Relaxed surfaces of AgCdInS3 (Cm)

Miller indices refer to the conventional cell with roughly a = 13.8 Å, b = 4.2 Å, c = 5.9 Å, beta = 115.4°. A slab's termination, or an adsorbate's site, needn't be the most stable one. Unless it was free, the lattice is the bulk crystal's, which may come from another functional.

A (010) slab (6 Ag, 6 Cd, 6 In and 18 S atoms), relaxed in r2SCAN+rVV10:
36
Lattice="5.8697 0 0 -0.0244 12.3088 0 0 0 24.5893" pbc="T T F"
S 4.503 6.139 6.738
S 4.337 10.154 7.034
S 4.282 2.048 7.162
Cd 5.522 4.097 7.703
In 5.407 8.128 7.706
Ag 5.407 12.245 7.841
Ag 3.201 6.184 8.908
In 2.884 2.029 9.144
Cd 2.919 10.33 9.094
S 1.584 4.162 9.273
S 1.431 8.155 9.293
S 1.51 0.031 9.363
S 4.371 2.11 11.232
S 4.417 6.199 11.158
S 4.41 10.196 11.2
Cd 0.057 4.19 11.332
Ag 5.841 0.005 11.401
In 5.83 8.182 11.37
In 2.907 2.027 13.22
Ag 2.894 6.159 13.188
Cd 2.98 10.344 13.258
S 1.495 0.044 13.432
S 1.487 4.042 13.389
S 1.424 8.265 13.357
S 4.432 6.185 15.226
S 4.378 2.001 15.296
S 4.506 10.316 15.316
In 5.807 8.183 15.446
Cd -0.004 4.176 15.496
Ag 0.278 0.03 15.681
Ag 2.485 6.09 16.748
In 2.485 1.973 16.883
Cd 2.575 10.251 16.887
S 1.335 8.203 17.427
S 1.415 3.999 17.555
S 1.556 12.293 17.851

A (001) slab (3 Ag, 3 Cd, 3 In and 9 S atoms), relaxed in r2SCAN+rVV10 with the first 6 atoms held:
18
Lattice="4.0757 0 0 2.0379 6.8236 0 0 0 28.9335" pbc="T T F"
S 2.038 3.152 12.494
Cd 2.038 5.608 12.931
S 4.076 6.327 14.242
In 2.038 1.942 14.593
S 4.076 2.532 15.949
Ag 4.076 5.046 16.439
S 2.038 0.584 7.12
Cd 2.038 2.763 8.087
S 4.076 3.869 8.996
In 4.076 6.331 9.227
S 2.038 6.812 10.685
Ag 4.076 2.487 11.122
S 2.038 5.562 17.906
Cd 4.076 1.218 18.103
S 2.038 2.047 19.411
In 2.038 4.449 20.088
Ag 2.038 0.169 20.817
S 4.076 4.751 21.544

A (51-2) slab (5 Ag, 5 Cd, 5 In and 15 S atoms), relaxed in r2SCAN+rVV10 with the first 6 atoms held:
30
Lattice="7.1114 0 0 -0.0764 10.0446 0 0 0 22.7381" pbc="T T F"
S 5.891 4.145 11.322
In 5.821 6.662 11.342
S 1.163 0.743 11.416
Cd 1.206 3.27 11.357
S 3.529 7.445 11.381
Ag 3.496 9.971 11.365
S 3.501 7.56 6.86
S 1.122 0.676 7.146
S 5.785 4.06 7.18
Cd 5.535 6.455 7.698
In 3.13 9.74 7.755
Ag 0.837 3.031 7.87
Ag 2.544 6.83 9.098
In 4.65 3.39 9.218
S 4.731 0.857 9.284
Cd -0.057 9.998 9.286
S 2.38 4.249 9.364
S -0.012 7.454 9.363
S 4.839 0.982 13.323
S 7.038 7.431 13.383
In 6.935 9.923 13.378
S 2.399 4.051 13.471
Cd 2.43 6.612 13.547
Ag 4.991 3.561 13.737
Cd 3.34 9.716 14.819
In 0.744 3.119 14.993
Ag 5.404 6.327 15.047
S 1.123 0.709 15.385
S 3.325 7.47 15.684
S 5.971 4.122 15.973

A (100) slab (3 Ag, 3 Cd, 3 In and 9 S atoms), relaxed in r2SCAN+rVV10 with the first 6 atoms held:
18
Lattice="4.0757 0 0 0 5.8697 0 0 0 30.8416" pbc="T T F"
Ag 2.038 2.885 13.354
S 0 4.378 13.359
S 2.038 1.356 15.41
In 0 5.748 15.357
S 0 4.379 17.404
Cd 2.038 2.886 17.487
S 2.038 1.511 7.076
Ag 0 0.328 7.721
In 2.038 2.75 9.126
S 0 4.238 9.298
S 2.038 1.453 11.269
Cd 0 5.834 11.295
Ag 0 0.013 19.395
S 2.038 1.483 19.593
In 2.038 2.901 21.55
S 0 4.365 21.541
Cd 0 0.366 23.146
S 2.038 1.654 23.724

A (112) slab (5 Ag, 5 Cd, 5 In and 15 S atoms), relaxed in r2SCAN+rVV10 with the first 6 atoms held:
30
Lattice="7.1214 0 0 0.0964 10.0444 0 0 0 22.7269" pbc="T T F"
In 4.774 6.64 11.317
S 2.352 0.727 11.409
Ag 2.383 3.253 11.389
S 4.792 4.123 11.351
S 7.11 7.418 11.386
Cd 0.095 9.943 11.41
S 2.36 0.735 6.888
S 0.149 7.524 7.135
S 4.871 3.999 7.187
Cd 2.7 3.002 7.761
Ag 5.178 6.396 7.808
In 0.457 9.804 7.76
Ag 3.283 0.014 9.142
In 5.953 3.335 9.248
S 5.869 0.801 9.313
S 1.161 4.113 9.342
Cd 1.215 6.65 9.257
S 3.583 7.496 9.369
S 5.828 0.72 13.406
S 1.136 4.304 13.373
S 3.569 7.373 13.407
In 3.607 9.874 13.388
Cd 6.011 3.23 13.512
Ag 0.881 6.918 13.742
In 2.637 3.057 14.747
Ag 0.28 9.516 14.996
Cd 5.232 6.494 15.138
S 2.386 0.734 15.394
S 4.7 4.039 15.52
S 0.139 7.354 16.06
